Relaxed point defects in Cu2GaAlS4 (I-4)

Each is one defect in a periodic cell, named by the atoms that it adds and removes. Nearby atoms may have rearranged, and its site needn't be the most stable one. Unless it was free, the lattice is the bulk crystal's, which may come from another functional.

One interstitial Li atom (Al6Cu12Ga6LiS24, charge -1), loosely relaxed in r2SCAN:
49
Lattice="2.6538 -7.9615 -5.2451 2.6538 7.9615 -5.2451 7.9615 -2.6538 5.2451" pbc="T T T"
Cu 5.358 -0.032 -10.372
Cu 5.34 -2.518 -7.784
S 3.993 1.32 -6.559
S 3.993 -3.99 -6.546
S 6.704 -1.274 -6.495
Ga 5.329 0.034 -5.256
Ga 5.307 -5.279 -5.198
Cu 2.698 -2.616 -5.242
Cu 7.963 -2.643 -5.164
Ga 10.619 -0.012 -5.192
Cu 2.73 2.569 -5.192
S 6.588 1.406 -3.962
S 4.022 -6.616 -3.866
S 6.625 -3.96 -3.866
S 11.931 -3.944 -3.88
S 4.025 -1.302 -3.905
S 9.322 -1.342 -3.875
S 3.949 4.022 -3.915
Cu 7.954 0.004 -2.654
Al 5.33 -7.941 -2.584
Cu 2.652 -5.27 -2.601
Al 10.676 -2.675 -2.627
Al 5.303 -2.642 -2.601
Cu 2.662 0.044 -2.626
Al 5.296 2.76 -2.591
Cu 7.966 -5.261 -2.521
S 9.498 1.265 -1.373
S 6.551 4.143 -1.377
S 6.635 -6.649 -1.266
S 3.981 -3.928 -1.294
S 9.326 -3.911 -1.277
S 6.617 -1.367 -1.291
S 1.336 -1.299 -1.317
S 3.935 1.408 -1.312
S 9.294 -9.351 -1.2
Ga 7.074 1.737 -0.912
Cu 5.323 -5.269 0.014
Ga 2.635 -2.611 0.017
Ga 7.97 -2.642 0.031
Cu 5.317 0.076 0.067
Li 9.089 1.774 0.961
S 9.318 -6.594 1.295
S 3.957 -1.269 1.316
S 6.673 -3.976 1.358
S 9.235 -1.266 1.372
S 6.684 1.301 1.559
Al 8.016 -5.301 2.632
Cu 5.317 -2.596 2.613
Al 7.893 -0.064 2.789

One interstitial Li atom (Al6Cu12Ga6LiS24, atomic moments summing to 0.8 μB), relaxed in r2SCAN:
49
Lattice="2.6538 -7.9615 -5.2451 2.6538 7.9615 -5.2451 7.9615 -2.6538 5.2451" pbc="T T T"
Cu 5.337 -0.009 -10.394
Cu 5.328 -2.466 -7.752
S 3.986 -4.001 -6.563
S 6.74 -1.274 -6.481
S 4.002 1.317 -6.544
Ga 5.308 -5.284 -5.205
Cu 8.01 -2.677 -5.171
Cu 2.685 -2.645 -5.236
Ga 5.326 0.007 -5.243
Ga 10.602 0.002 -5.181
Cu 2.726 2.571 -5.19
S 4.02 -6.618 -3.88
S 6.632 -3.968 -3.883
S 11.922 -3.916 -3.882
S 4.021 -1.328 -3.91
S 9.298 -1.319 -3.854
S 6.572 1.409 -3.937
S 3.922 4.075 -3.932
Al 5.218 2.756 -2.666
Al 5.337 -7.928 -2.594
Cu 2.658 -5.282 -2.596
Al 5.303 -2.661 -2.609
Al 10.669 -2.661 -2.616
Cu 2.67 0.019 -2.629
Cu 7.919 0.056 -2.591
Cu 7.947 5.324 -2.618
Cu 7.974 -5.264 -2.547
S 6.563 4.005 -1.37
S 6.644 -6.635 -1.278
S 3.984 -3.936 -1.292
S 9.331 -3.928 -1.282
S 6.618 -1.38 -1.291
S 1.324 -1.292 -1.315
S 9.443 1.299 -1.328
S 3.958 1.394 -1.329
S 9.263 -9.331 -1.219
Ga 7.144 1.793 -0.839
Cu 5.319 -5.281 0.019
Ga 7.976 -2.666 0.027
Ga 2.654 -2.592 -0.003
Cu 5.356 0.107 0.022
Li 9.146 1.803 1.017
S 9.3 -6.603 1.326
S 3.982 -1.267 1.321
S 6.661 -3.981 1.356
S 9.245 -1.29 1.363
S 6.717 1.33 1.496
Al 8.002 -5.284 2.631
Al 7.907 -0.087 2.762

One interstitial Li atom (Al16Cu32Ga16LiS64, charge +1), relaxed in r2SCAN:
129
Lattice="0 -10.6154 -10.4902 -10.6154 0 -10.4902 10.6154 0 -10.4902" pbc="T T T"
Al -2.652 -10.606 -28.838
S -1.337 -9.303 -27.548
Ga -5.309 -10.611 -26.206
S -4.001 -9.269 -24.896
S 1.303 -9.274 -24.906
S -1.302 -6.648 -24.905
Cu -2.659 -10.613 -23.605
Cu 2.648 -10.608 -23.615
Al 0 -7.962 -23.601
Al 5.307 -7.962 -23.6
S -6.62 -9.269 -22.3
S -1.322 -9.265 -22.303
S 3.987 -9.276 -22.303
S 1.323 -6.66 -22.305
S -3.989 -6.648 -22.303
S -1.279 -3.99 -22.327
Cu -10.593 -10.605 -20.988
Cu -5.306 -10.614 -20.982
Cu -0.021 -10.605 -20.977
Cu 5.299 -10.602 -20.981
Ga -2.655 -7.965 -20.978
Ga 2.656 -7.959 -20.976
Cu -5.297 -5.32 -20.979
Cu 0.022 -5.321 -20.978
Ga -2.511 -2.663 -20.982
S -9.259 -9.292 -19.655
S -3.963 -9.295 -19.657
S 1.341 -9.299 -19.658
S 6.655 -9.31 -19.66
S -6.654 -6.612 -19.66
S -1.342 -6.624 -19.658
S 3.962 -6.626 -19.656
S 1.355 -3.994 -19.658
S -3.897 -3.994 -19.633
S -1.311 -1.296 -19.639
Al -2.658 -10.61 -18.355
Cu -5.308 -7.957 -18.368
Cu 0 -7.962 -18.354
Cu 5.308 -7.967 -18.369
Al 2.654 -5.311 -18.356
Al 7.956 -5.309 -18.36
Cu 0.017 -2.663 -18.353
Al 2.612 -10.57 -18.301
Al -2.612 -5.352 -18.303
Al -7.962 -5.316 -18.348
Cu -5.313 -2.648 -18.292
S -6.649 -9.298 -17.066
S -1.343 -9.304 -17.052
S -9.279 -6.621 -17.06
S 1.341 -6.617 -17.052
S 6.648 -6.628 -17.063
S 3.969 -4 -17.06
S 1.343 -1.308 -17.055
S 3.976 -9.298 -17.045
S -3.973 -6.627 -17.046
S -6.651 -4.009 -17.045
S -1.327 -3.999 -17.043
S -3.964 -1.299 -17.046
Ga -5.302 -10.598 -15.76
Ga 5.298 -5.326 -15.759
Ga -0.012 -10.605 -15.723
Cu -7.962 -7.962 -15.74
Cu -2.652 -7.965 -15.726
Cu 2.652 -7.959 -15.728
Cu 7.963 -7.963 -15.738
Ga -5.303 -5.313 -15.718
Ga 0.012 -5.314 -15.722
Cu -2.656 -2.66 -15.736
Cu 2.652 -2.66 -15.744
Ga 0.001 -0.001 -15.739
S -4.004 -9.282 -14.405
S 1.304 -9.275 -14.404
S -6.615 -6.653 -14.409
S -1.305 -6.644 -14.405
S 4 -6.641 -14.405
S -9.298 -3.976 -14.419
S -4.003 -3.967 -14.408
S 1.308 -3.959 -14.401
S 6.623 -3.99 -14.435
S -6.614 -1.339 -14.407
S -1.319 -1.331 -14.42
S 3.991 -1.32 -14.433
Al 5.308 -2.655 -13.214
Cu -2.643 -10.606 -13.122
Cu 2.658 -10.612 -13.115
Al -0.001 -7.96 -13.107
Al 5.305 -7.961 -13.108
Cu -7.956 -5.311 -13.116
Cu -2.659 -5.31 -13.115
Cu 2.643 -5.318 -13.119
Cu 7.966 -5.317 -13.125
Al -5.307 -2.653 -13.103
Al -0.033 -2.657 -13.125
Al -10.585 -2.65 -13.126
S -1.313 -9.274 -11.806
S -3.997 -6.656 -11.811
S 1.312 -6.65 -11.804
S -6.621 -3.966 -11.811
S -1.323 -3.964 -11.809
S 3.979 -3.924 -11.813
S 6.637 -1.384 -11.814
S -9.292 -1.345 -11.811
S -3.993 -1.342 -11.809
S 1.279 -1.32 -11.836
Ga -2.657 -7.96 -10.497
Ga 2.658 -7.963 -10.495
Cu -5.308 -5.31 -10.493
Cu -0.022 -5.32 -10.495
Ga -7.952 -2.654 -10.491
Ga -2.662 -2.653 -10.488
Ga 2.509 -2.647 -10.492
Li 5.31 -2.656 -10.376
S -1.358 -6.632 -9.163
S -3.964 -3.994 -9.167
S -6.652 -1.313 -9.166
S -1.356 -1.311 -9.164
S 1.308 -4.011 -9.146
S 3.896 -1.312 -9.146
Cu 0 -7.963 -7.876
Cu -5.308 -2.654 -7.874
Cu -0.018 -2.645 -7.859
Al -7.959 -0.001 -7.87
S -1.344 -4.004 -6.565
S -3.97 -1.309 -6.569
S 1.327 -1.309 -6.551
Cu -2.651 -2.65 -5.255
Ga 0.001 -5.309 -5.249
Cu 2.657 -2.649 -5.245
S -1.308 -1.347 -3.915
